Relaxed surfaces of BeMgSn2As4 (I-42m)

Miller indices refer to the conventional cell with roughly a = 5.8 Å, c = 11.5 Å. A slab's termination, or an adsorbate's site, needn't be the most stable one. Unless it was free, the lattice is the bulk crystal's, which may come from another functional.

A (310) slab (48 As, 12 Be, 12 Mg and 24 Sn atoms), relaxed in r2SCAN+rVV10:
96
Lattice="11.3337 0 0 0 18.585 0 0 0 25.471" pbc="T T F"
As 5.035 6.823 7.392
As 10.466 16.38 7.397
Sn 2.081 2.497 7.534
Sn 7.34 2.735 7.673
As 1.214 4.886 7.756
As 8.016 13.047 7.982
As 0.68 14.518 8.021
Mg 5.772 0.346 8.504
As 6.719 5.229 8.503
Be 5.352 8.778 8.535
Be 10.858 18.273 8.496
As 4.057 10.671 8.633
As 9.808 1.739 8.729
Mg 1.212 10.708 8.727
Sn 8.888 6.867 8.754
Sn 2.947 6.404 8.982
As 9.863 11.746 8.973
Sn 8.66 15.42 9.052
As 4.27 2.257 9.171
Sn 2.401 15.747 9.403
Mg 5.789 12.544 9.519
Mg 11.228 3.73 9.78
As 7.092 8.525 9.849
As 1.311 18.046 9.784
As 1.327 8.33 10
Be 11.214 13.258 10.014
Be 5.621 3.882 10.111
As 7.028 17.372 10.054
As 4.494 14.834 10.673
Sn 8.504 0.928 10.863
As 10.087 5.761 10.908
Sn 8.581 10.391 10.852
As 4.342 5.497 10.988
Sn 3.085 10.063 10.983
Sn 2.858 1.12 11.083
As 10.099 14.809 11.109
As 1.361 12.129 11.447
As 6.995 2.935 11.695
Be 0.061 7.422 11.682
Be 5.611 16.574 11.658
Mg 5.87 7.423 11.872
As 6.778 11.959 11.931
Mg 0.072 16.882 11.855
As 1.046 2.777 11.974
As 10.25 9.204 12.492
As 4.44 18.298 12.614
Sn 2.971 13.843 12.657
Sn 8.311 13.897 12.719
Sn 2.644 4.688 12.752
Sn 8.638 4.742 12.814
As 10.107 0.287 12.857
As 4.583 9.381 12.979
As 1.111 6.626 13.54
As 6.713 15.808 13.497
Mg 5.739 1.703 13.616
Mg 0.203 11.162 13.599
Be 11.278 2.011 13.813
Be 5.728 11.163 13.789
As 1.328 15.65 13.776
As 7.028 6.456 14.024
As 4.432 3.776 14.362
Sn 8.524 17.465 14.388
Sn 8.752 8.522 14.488
As 10.009 13.088 14.483
Sn 2.914 8.194 14.619
As 4.42 12.824 14.563
Sn 2.837 17.657 14.608
As 10.161 3.751 14.798
As 1.361 1.213 15.417
Be 11.288 14.703 15.36
Be 5.548 5.327 15.457
As 6.994 10.255 15.471
As 1.426 10.06 15.622
As 6.978 0.539 15.687
Mg 5.561 14.855 15.691
Mg 0.122 6.041 15.952
Sn 8.068 2.838 16.068
As 9.937 16.328 16.3
Sn 2.993 3.165 16.419
As 4.197 6.839 16.498
Sn 8.613 12.181 16.489
Mg 6.878 7.877 16.744
Sn 3.221 11.718 16.717
As 4.141 16.846 16.742
As 9.724 7.914 16.838
Be 11.019 9.807 16.936
Be 5.191 0.312 16.975
As 1.052 13.356 16.968
Mg 0.105 18.239 16.967
As 6.347 4.067 17.45
As 2.349 5.538 17.489
As 6.881 13.699 17.715
Sn 1.673 15.85 17.798
Sn 7.748 16.088 17.937
As 4.8 2.205 18.074
As 10.702 11.762 18.079

A (116) slab (56 As, 14 Be, 14 Mg and 28 Sn atoms), relaxed in r2SCAN+rVV10 with the first 44 atoms held:
112
Lattice="13.6947 0 0 0 16.6229 0 0 0 26.3574" pbc="T T F"
Mg 0.907 0 11.731
Sn 7.754 2.078 11.731
Be 0.907 4.156 11.731
Sn 7.754 6.234 11.731
Mg 0.907 8.311 11.731
Sn 7.754 10.389 11.731
Be 0.907 12.467 11.731
Sn 7.754 14.545 11.731
As 3.483 0 11.926
As 3.483 8.311 11.926
As 3.142 4.156 12.081
As 3.142 12.467 12.081
As 10.303 1.891 12.319
As 10.303 6.421 12.319
As 10.303 10.202 12.319
As 10.303 14.732 12.319
Be 10.818 0 13.451
Sn 3.971 2.078 13.451
Mg 10.818 4.156 13.451
Sn 3.971 6.234 13.451
Be 10.818 8.311 13.451
Sn 3.971 10.389 13.451
Mg 10.818 12.467 13.451
Sn 3.971 14.545 13.451
As 13.395 4.156 13.646
As 13.395 12.467 13.646
As 13.054 0 13.8
As 13.054 8.311 13.8
As 6.52 2.265 14.039
As 6.52 6.047 14.039
As 6.52 10.576 14.039
As 6.52 14.358 14.039
Mg 7.035 0 15.171
Sn 0.187 2.078 15.171
Be 7.035 4.156 15.171
Sn 0.187 6.234 15.171
Mg 7.035 8.311 15.171
Sn 0.187 10.389 15.171
Be 7.035 12.467 15.171
Sn 0.187 14.545 15.171
As 9.611 0 15.365
As 9.611 8.311 15.365
As 9.271 4.156 15.52
As 9.271 12.467 15.52
As 7.538 11.343 6.809
As 7.472 13.587 6.831
Sn 1.546 2.478 8.28
As 11.141 8.419 8.328
Sn 1.56 10.745 8.257
As 11.128 16.517 8.337
As 10.983 4.148 8.378
As 10.932 12.457 8.438
Mg 8.712 9.413 8.537
Be 8.7 12.47 8.474
Mg 8.695 15.526 8.55
As 4.139 6.566 8.573
As 4.24 14.833 8.554
Sn 1.998 13.669 8.727
Sn 1.905 5.419 8.776
Be 9.071 4.169 9.166
As 3.868 1.933 9.318
As 3.887 10.266 9.361
Mg 4.674 4.317 9.803
Sn 11.448 1.987 9.932
Sn 11.42 6.318 9.914
Mg 4.807 12.628 9.881
Be 4.631 8.27 9.991
Sn 11.553 10.433 9.987
Sn 11.549 14.487 9.97
Be 4.622 16.557 9.98
As 7.243 4.162 10.199
As 6.94 8.329 10.231
As 7.348 12.473 10.242
As 6.93 16.604 10.235
As 0.284 2.253 10.625
As 0.379 10.577 10.648
As 0.245 6.084 10.682
As 0.376 14.376 10.671
As 2.8 1.691 15.821
As 2.735 10.108 15.816
As 2.725 14.488 15.839
As 2.687 6.33 15.895
Sn 9.893 6.281 16.903
Sn 10.175 10.375 16.866
Sn 9.854 2.049 17.049
Be 3.199 8.221 17.021
Sn 9.685 14.585 17.023
Be 3.73 16.476 16.97
Mg 3.86 3.651 17.136
Mg 3.352 12.281 17.179
As 5.964 12.629 17.203
As 6.305 4.141 17.308
As 5.438 8.161 17.32
As 12.441 6.214 17.424
As 12.317 14.465 17.399
As 12.626 2.375 17.512
As 5.891 16.596 17.493
As 12.766 10.662 17.579
Be 13.51 4.393 17.771
Mg 13.493 0.003 18.02
Sn 6.69 10.261 17.955
As 1.99 5.117 18.077
Be 13.461 12.761 18.101
As 2.145 15.476 18.238
Mg 13.657 8.31 18.307
Sn 7.183 2.032 18.746
Sn 7.126 14.552 18.795
Sn 6.307 6.259 19.034
As 2.258 7.371 18.955
As 1.751 13.237 18.998
As 8.933 9.581 19.142
As 8.95 7.136 19.231

A (107) slab (56 As, 14 Be, 14 Mg and 28 Sn atoms), relaxed in r2SCAN+rVV10 with the first 42 atoms held:
112
Lattice="11.7542 0 0 -2.9385 21.3361 0 0 0 25.373" pbc="T T F"
Sn 2.939 9.429 10.735
Sn 8.816 9.429 10.735
As 1.337 2.051 11.119
As 7.214 2.051 11.119
As -1.602 13.973 11.133
As 4.276 13.973 11.133
Be 2.939 18.68 11.126
Be 8.816 18.68 11.126
Sn 0 6.596 11.516
Sn 5.877 6.596 11.516
As 1.602 11.395 11.843
As 7.479 11.395 11.843
Mg 0 15.847 11.906
Mg 5.877 15.847 11.906
As 1.602 20.3 11.969
As 7.479 20.3 11.969
Sn 2.939 3.763 12.296
Sn 8.816 3.763 12.296
As 4.276 8.307 12.694
As 10.153 8.307 12.694
Be 2.939 13.014 12.687
Be 8.816 13.014 12.687
As -1.602 17.722 12.679
As 4.276 17.722 12.679
Sn 0 0.93 13.077
Sn 5.877 0.93 13.077
As 1.602 5.729 13.404
As 7.479 5.729 13.404
Mg 0 10.181 13.467
Mg 5.877 10.181 13.467
As 1.602 14.634 13.53
As 7.479 14.634 13.53
Sn 0 19.433 13.857
Sn 5.877 19.433 13.857
Be 2.939 7.348 14.247
Be 8.816 7.348 14.247
As -1.602 12.056 14.24
As 4.276 12.056 14.24
As 4.276 2.641 14.255
As 10.153 2.641 14.255
Sn 2.939 16.6 14.638
Sn 8.816 16.6 14.638
Mg 9.795 3.569 7.43
As -0.741 15.627 7.447
As 8.398 1.482 7.489
As 0.506 4.441 7.701
As 7.077 13.597 7.901
As 1 13.942 7.885
Sn 8.177 20.011 7.878
Mg 8.738 11.741 7.979
Sn 5.658 17.399 8.125
Sn 2.273 20.022 8.133
As 4.685 1.149 8.312
As 10.325 6.005 8.265
As 10.58 1.098 8.716
As 4.379 10.459 8.716
Sn 0.167 17.907 8.651
Be -0.494 8.103 8.757
As -1.229 10.2 8.826
Be 6.73 1.692 8.958
Sn 3.22 15.32 9.032
Mg 2.508 5.314 9.132
Be 5.843 9.014 9.162
Sn 8.906 15.127 9.163
Be 0.016 2.967 9.476
As 7.353 7.582 9.498
As 1.454 7.652 9.531
As 4.398 19.349 9.494
As -1.561 19.659 9.601
Sn 5.879 12.321 9.944
Sn 0.126 12.417 9.923
Mg 3.04 0.272 10.199
As 7.456 17.072 10.178
Mg 8.759 0.094 10.3
As 4.621 4.498 10.386
As 10.477 4.609 10.364
As 1.736 16.965 10.482
As 1.76 9.092 14.929
As 1.721 0.134 15.017
As 7.474 0.094 15.058
Mg 5.835 4.52 15.141
As 7.47 8.935 15.14
Mg 0.002 4.51 15.159
Sn 0.118 13.61 15.445
Sn 5.885 13.698 15.432
Be 8.452 2.056 15.513
As 10.199 6.444 15.757
As 4.365 6.569 15.812
As 1.472 18.392 15.832
As 7.35 18.46 15.87
Be 3.051 1.756 15.994
Sn 8.892 10.874 16.195
Be 5.853 17.015 16.222
Sn 3.197 10.782 16.446
Mg 2.446 20.731 16.385
As -1.231 15.846 16.524
As 4.379 15.581 16.647
Be -0.477 17.921 16.598
Sn 0.194 8.143 16.769
As 7.35 3.299 16.912
As 1.89 3.655 16.893
As -1.44 19.998 17.067
Sn 8.06 5.761 17.176
Sn 6.006 8.148 17.29
Mg 8.897 14.142 17.399
As 0.894 12.154 17.512
As 7.084 12.426 17.462
Sn 2.465 6.131 17.592
As -0.314 3.155 17.679
As 3.408 0.232 17.76
As -0.808 10.42 17.931
Mg 0.951 1.034 17.964

A (001) slab (12 As, 3 Be, 3 Mg and 6 Sn atoms), relaxed in r2SCAN+rVV10 with the first 12 atoms held:
24
Lattice="5.8771 0 0 0 5.8771 0 0 0 30.0771" pbc="T T F"
As 4.276 1.602 11.583
As 1.602 4.276 11.583
Mg 0 0 12.827
Be 2.939 2.939 12.827
As 1.602 1.602 14.07
As 4.276 4.276 14.07
Sn 2.939 0 15.66
Sn 0 2.939 15.66
As 4.54 1.337 17.25
As 1.337 4.54 17.25
Be 0 0 18.494
Mg 2.939 2.939 18.494
Mg 2.258 3.62 7.37
Be 0.503 5.374 7.755
As 1.424 1.34 8.356
As 4.537 4.454 8.356
Sn 0.025 2.893 9.986
Sn 2.984 5.853 9.986
As 1.301 1.303 19.736
As 4.574 4.576 19.736
Sn 2.938 0.002 21.329
Sn 5.875 2.939 21.329
As 3.812 2.065 22.889
As 2.054 3.823 22.893
